Relaxed point defects in CuTaN2 (R-3m)

Each is one defect in a periodic cell, named by the atoms that it adds and removes. Nearby atoms may have rearranged, and its site needn't be the most stable one. Unless it was free, the lattice is the bulk crystal's, which may come from another functional.

C in place of one N atom (CCu18N35Ta18, charge -1), loosely relaxed in r2SCAN:
72
Lattice="-3.1393 -7.2499 5.7961 -7.8482 -0.9062 -5.7961 0 -9.0623 -5.7961" pbc="T T T"
C -7.947 -9.971 -9.83
Ta -6.343 -10.84 -8.908
Ta -7.861 -8.208 -8.79
N -7.813 -11.795 -7.676
N -3.094 -9.052 -7.66
N -6.32 -9.094 -7.644
N -7.801 -6.306 -7.641
Cu -9.435 -14.367 -5.803
Cu -7.939 -11.775 -5.831
Cu -4.699 -11.766 -5.789
Cu -9.431 -9.169 -5.81
Cu -6.145 -9.03 -5.802
Cu -3.224 -8.986 -5.82
Cu -4.681 -6.398 -5.763
Cu -7.834 -6.2 -5.802
Cu -6.377 -3.587 -5.827
N -9.396 -14.522 -3.961
N -7.814 -11.782 -3.978
N -9.459 -9.071 -3.967
N -3.134 -9.074 -3.972
N -6.292 -9.014 -3.956
N -7.838 -6.378 -3.963
N -6.24 -3.657 -3.978
N -6.338 -14.475 -3.92
N -4.743 -11.824 -3.935
N -1.646 -11.801 -3.907
N -4.784 -6.335 -3.917
N -1.581 -6.258 -3.939
N -3.192 -3.654 -3.94
Ta -9.447 -12.696 -3.151
Ta -7.873 -4.535 -3.15
Ta -4.723 -10 -3.115
Ta -3.197 -7.227 -3.145
Ta -3.168 -1.851 -3.094
Ta -7.865 -9.962 -3.024
Ta -9.434 -7.256 -2.992
Ta -6.271 -12.669 -2.699
Ta -3.112 -12.682 -2.683
Ta -1.539 -9.922 -2.653
Ta -1.536 -4.559 -2.69
Ta -4.712 -4.473 -2.688
Ta -7.84 -15.405 -2.633
Ta -6.267 -7.246 -2.631
N -9.389 -10.881 -1.877
N -6.283 -10.83 -1.854
N -4.668 -8.153 -1.867
N -4.728 -13.646 -1.824
N -7.898 -13.55 -1.816
N -3.214 -10.853 -1.811
N -7.895 -8.183 -1.848
N -1.567 -8.102 -1.847
N -9.387 -5.451 -1.848
N -3.162 -5.479 -1.826
N -6.337 -5.399 -1.816
N -4.679 -2.669 -1.842
N -1.624 -2.693 -1.806
Cu -10.791 -8.355 -0.052
Cu -4.798 -13.584 0.017
Cu -6.257 -10.868 0.002
Cu -3.08 -10.897 0.038
Cu -7.815 -8.168 -0.002
Cu -4.759 -8.116 -0.023
Cu -6.249 -5.478 0.032
Cu -3.266 -5.424 0.012
Cu -1.497 -2.762 0.046
N -4.681 -8.184 1.826
N -7.839 -8.094 1.841
N -3.14 -5.389 1.849
N -3.199 -10.857 1.882
Ta -4.762 -6.34 2.662
Ta -3.144 -9.046 3.151
N -3.142 -7.206 3.918

C in place of one N atom (CCu18N35Ta18, charge +1), loosely relaxed in r2SCAN:
72
Lattice="-3.1393 -7.2499 5.7961 -7.8482 -0.9062 -5.7961 0 -9.0623 -5.7961" pbc="T T T"
C -8.059 -11.042 -10.004
Ta -6.334 -10.879 -8.934
Ta -7.847 -7.94 -8.469
N -9.417 -14.421 -7.676
N -6.346 -9.108 -7.712
N -7.78 -11.825 -7.561
N -3.128 -9.004 -7.641
N -7.808 -6.252 -7.601
Cu -9.55 -14.339 -5.808
Cu -4.564 -11.666 -5.767
Cu -3.107 -9.187 -5.775
Cu -6.376 -9.025 -5.839
Cu -7.702 -6.417 -5.773
Cu -4.869 -6.389 -5.799
Cu -6.175 -3.526 -5.795
Cu -7.701 -1.144 -5.844
Cu -7.951 -11.747 -5.749
Cu -9.289 -9.097 -5.73
N -9.49 -14.496 -3.954
N -6.348 -14.473 -3.965
N -6.319 -9.1 -3.977
N -4.657 -6.361 -3.97
N -6.154 -3.783 -3.957
N -4.674 -11.845 -3.933
N -7.819 -11.736 -3.924
N -3.059 -9.066 -3.909
N -9.386 -9.031 -3.903
N -1.508 -6.365 -3.923
N -7.901 -6.331 -3.944
N -3.19 -3.565 -3.944
Ta -4.665 -9.981 -3.15
Ta -9.417 -12.644 -3.086
Ta -6.243 -7.251 -3.129
Ta -1.666 -4.474 -3.105
Ta -7.799 -4.541 -2.924
Ta -7.88 -15.461 -2.839
Ta -6.391 -12.684 -2.837
Ta -3.188 -7.242 -2.848
Ta -3.325 -12.787 -2.676
Ta -9.424 -7.252 -2.748
Ta -4.751 -4.487 -2.688
Ta -3.157 -1.812 -2.67
Ta -7.843 -9.952 -2.617
Ta -1.569 -9.956 -2.477
N -4.737 -8.146 -1.9
N -3.067 -5.425 -1.853
N -1.57 -2.754 -1.885
N -4.765 -13.654 -1.793
N -7.884 -13.575 -1.842
N -9.453 -10.881 -1.843
N -6.235 -10.88 -1.838
N -3.213 -10.898 -1.846
N -7.831 -8.102 -1.822
N -1.544 -8.105 -1.778
N -6.283 -5.478 -1.843
N -4.752 -2.692 -1.807
Cu -4.74 -8.032 -0.053
Cu -1.69 -2.527 -0.062
Cu -4.593 -13.551 0.038
Cu -3.069 -11 -0.016
Cu -6.382 -10.78 0.004
Cu -7.898 -8.276 0.016
Cu -6.139 -5.481 -0.005
Cu -3.221 -5.405 -0.001
N -1.054 -2.226 1.656
N -3.142 -10.831 1.809
N -4.731 -8.18 1.8
N -7.818 -8.118 1.847
N -3.15 -5.35 1.847
Ta -4.743 -6.365 2.613
Ta -3.115 -8.995 2.807
N -3.188 -7.216 3.908

C in place of one N atom (CCu18N35Ta18, charge +3), loosely relaxed in r2SCAN:
72
Lattice="-3.1393 -7.2499 5.7961 -7.8482 -0.9062 -5.7961 0 -9.0623 -5.7961" pbc="T T T"
Ta -6.079 -10.967 -8.465
Ta -7.822 -7.903 -8.465
N -3.083 -9.062 -7.68
N -9.384 -14.451 -7.632
N -7.81 -11.728 -7.61
N -6.323 -9.067 -7.641
N -7.789 -6.222 -7.571
Cu -9.493 -14.344 -5.77
Cu -4.511 -11.823 -5.785
Cu -8.041 -11.728 -5.783
Cu -3.077 -9.057 -5.808
Cu -9.261 -9.023 -5.767
Cu -6.317 -9.021 -5.773
Cu -4.681 -6.449 -5.838
Cu -6.182 -3.528 -5.772
Cu -7.891 -6.337 -5.739
C -0.917 -10.385 -4.411
N -1.402 -11.565 -4.071
N -6.328 -14.489 -3.959
N -7.802 -11.71 -3.968
N -4.718 -6.373 -4.003
N -3.071 -3.643 -4.009
N -9.474 -14.515 -3.919
N -4.629 -11.841 -3.949
N -3.052 -9.091 -3.928
N -9.382 -9.048 -3.928
N -6.315 -9.011 -3.921
N -7.804 -6.255 -3.91
N -1.462 -6.319 -3.906
N -6.236 -3.538 -3.909
Ta -9.409 -12.604 -3.19
Ta -4.713 -9.991 -3.161
Ta -9.427 -7.208 -3.101
Ta -3.091 -7.238 -3.121
Ta -4.648 -4.576 -3.118
Ta -6.328 -12.669 -2.95
Ta -7.761 -4.593 -2.773
Ta -7.818 -15.38 -2.682
Ta -7.811 -9.913 -2.656
Ta -6.214 -7.287 -2.677
Ta -1.618 -4.437 -2.697
Ta -3.246 -12.728 -2.598
Ta -1.648 -9.944 -2.42
N -7.843 -13.538 -1.874
N -6.224 -10.868 -1.879
N -4.621 -8.145 -1.9
N -3.174 -5.416 -1.888
N -1.629 -2.614 -1.9
N -4.749 -13.62 -1.796
N -9.416 -10.893 -1.83
N -3.292 -10.866 -1.776
N -7.858 -8.095 -1.791
N -1.556 -8.073 -1.822
N -6.207 -5.383 -1.833
N -4.595 -2.724 -1.829
Cu -0.385 -0.516 -0.187
Cu -4.826 -8.094 -0.074
Cu -1.775 -2.923 -0.088
Cu -6.322 -10.749 -0.045
Cu -6.169 -5.541 0.008
Cu -3.068 -5.264 -0.032
Cu -4.662 -13.63 0.051
Cu -3.108 -11.02 0.054
Cu -7.737 -8.199 0.051
N -4.649 -8.113 1.757
N -3.131 -5.308 1.836
N -3.17 -10.805 1.875
N -7.92 -8.145 1.883
Ta -6.227 -9.006 2.605
Ta -4.722 -6.34 2.723
Ta -3.06 -8.999 3.022
N -3.115 -7.158 3.895

C in place of one N atom (CCu18N35Ta18, charge +2, atomic moments summing to 0.7 μB), loosely relaxed in r2SCAN:
72
Lattice="-3.1393 -7.2499 5.7961 -7.8482 -0.9062 -5.7961 0 -9.0623 -5.7961" pbc="T T T"
C -8.154 -11.032 -10.052
Ta -6.289 -10.895 -8.948
Ta -7.848 -7.931 -8.465
N -9.414 -14.426 -7.673
N -6.351 -9.142 -7.729
N -7.777 -11.806 -7.58
N -3.128 -9.021 -7.627
N -7.816 -6.242 -7.609
Cu -6.359 -9.01 -5.861
Cu -9.509 -14.351 -5.798
Cu -7.96 -11.776 -5.762
Cu -4.57 -11.703 -5.797
Cu -3.131 -9.162 -5.756
Cu -7.709 -6.41 -5.779
Cu -4.848 -6.39 -5.795
Cu -6.122 -3.569 -5.799
Cu -9.35 -9.111 -5.729
N -1.08 -11.255 -4.152
N -6.359 -14.485 -3.954
N -4.653 -11.854 -3.956
N -6.32 -9.098 -3.999
N -4.652 -6.349 -3.962
N -6.17 -3.752 -3.951
N -3.197 -3.578 -3.958
N -9.492 -14.511 -3.946
N -7.807 -11.749 -3.937
N -3.053 -9.052 -3.887
N -9.394 -9.04 -3.903
N -1.499 -6.376 -3.907
N -7.886 -6.304 -3.949
Ta -4.666 -9.998 -3.18
Ta -9.414 -12.646 -3.128
Ta -6.238 -7.264 -3.149
Ta -1.647 -4.484 -3.135
Ta -7.872 -15.455 -2.778
Ta -6.38 -12.691 -2.838
Ta -9.419 -7.262 -2.806
Ta -3.209 -7.25 -2.772
Ta -7.763 -4.559 -2.846
Ta -3.322 -12.796 -2.664
Ta -4.722 -4.503 -2.72
Ta -3.143 -1.812 -2.712
Ta -7.832 -9.951 -2.637
Ta -1.582 -9.958 -2.448
N -6.222 -10.879 -1.859
N -3.229 -10.899 -1.85
N -4.761 -8.146 -1.889
N -1.574 -2.757 -1.893
N -4.766 -13.655 -1.781
N -7.885 -13.576 -1.847
N -9.435 -10.893 -1.848
N -7.83 -8.105 -1.837
N -1.552 -8.101 -1.77
N -6.283 -5.469 -1.834
N -3.069 -5.405 -1.847
N -4.763 -2.684 -1.843
Cu -10.743 -8.489 -0.082
Cu -1.694 -2.574 -0.068
Cu -3.09 -11.022 -0.022
Cu -6.318 -10.831 -0.01
Cu -7.906 -8.262 0.005
Cu -4.746 -8.014 -0.042
Cu -6.146 -5.48 0.006
Cu -3.244 -5.426 0.003
Cu -4.648 -13.527 0.057
N -3.142 -10.823 1.8
N -4.732 -8.183 1.811
N -7.832 -8.117 1.839
N -3.155 -5.355 1.849
Ta -4.749 -6.365 2.619
Ta -3.115 -9.006 2.88
N -3.181 -7.209 3.909

O in place of one N atom (Cu18N35OTa18, charge +1), loosely relaxed in r2SCAN:
72
Lattice="-3.1393 -7.2499 5.7961 -7.8482 -0.9062 -5.7961 0 -9.0623 -5.7961" pbc="T T T"
O -7.847 -9.926 -9.69
Ta -6.188 -10.913 -8.506
Ta -7.826 -8.128 -8.511
N -3.163 -9.085 -7.675
N -7.84 -11.759 -7.596
N -6.244 -9.049 -7.642
N -7.801 -6.327 -7.63
Cu -9.331 -14.432 -5.837
Cu -7.971 -11.762 -5.751
Cu -4.651 -11.679 -5.826
Cu -6.28 -9.124 -5.788
Cu -9.343 -9.034 -5.791
Cu -3.023 -9.032 -5.83
Cu -0.08 -9.008 -5.769
Cu -7.944 -6.376 -5.783
Cu -4.665 -6.266 -5.829
Cu -6.139 -3.633 -5.783
N -9.463 -14.528 -3.986
N -4.741 -11.791 -3.983
N -3.065 -9.103 -3.98
N -4.741 -6.375 -3.979
N -3.075 -3.655 -3.963
N -6.242 -14.472 -3.937
N -7.809 -11.751 -3.919
N -1.538 -11.726 -3.93
N -9.389 -9.104 -3.942
N -6.316 -9.019 -3.938
N -7.82 -6.285 -3.943
N -1.511 -6.321 -3.938
N -6.285 -3.55 -3.938
Ta -9.428 -12.653 -3.166
Ta -7.807 -15.368 -3.095
Ta -3.136 -12.675 -3.122
Ta -4.741 -9.944 -3.126
Ta -9.388 -7.236 -3.147
Ta -3.081 -7.223 -3.125
Ta -4.721 -4.52 -3.125
Ta -3.09 -1.79 -3.109
Ta -6.299 -12.708 -2.706
Ta -7.85 -9.966 -2.706
Ta -1.635 -10.008 -2.684
Ta -6.223 -7.27 -2.67
Ta -7.872 -4.57 -2.739
Ta -1.591 -4.518 -2.647
N -7.871 -13.62 -1.878
N -3.158 -10.901 -1.861
N -4.664 -8.203 -1.875
N -9.436 -5.452 -1.887
N -3.161 -5.476 -1.875
N -4.665 -2.745 -1.872
N -4.655 -13.557 -1.839
N -9.426 -10.916 -1.835
N -6.227 -10.844 -1.844
N -7.88 -8.116 -1.841
N -1.593 -8.123 -1.844
N -6.222 -5.399 -1.84
N -1.601 -2.667 -1.829
Cu -4.775 -13.671 0.012
Cu -6.335 -10.903 -0.004
Cu -3.027 -10.871 -0.009
Cu -7.761 -8.09 -0.006
Cu -4.771 -8.131 -0.021
Cu -6.333 -5.55 0.014
Cu -3.024 -5.413 -0.026
Cu -1.668 -2.784 0.023
N -3.175 -10.843 1.842
N -7.881 -8.183 1.83
N -4.664 -8.112 1.837
N -3.171 -5.465 1.825
Ta -3.115 -9.058 2.938
Ta -4.69 -6.356 3.147
N -3.092 -7.259 3.979
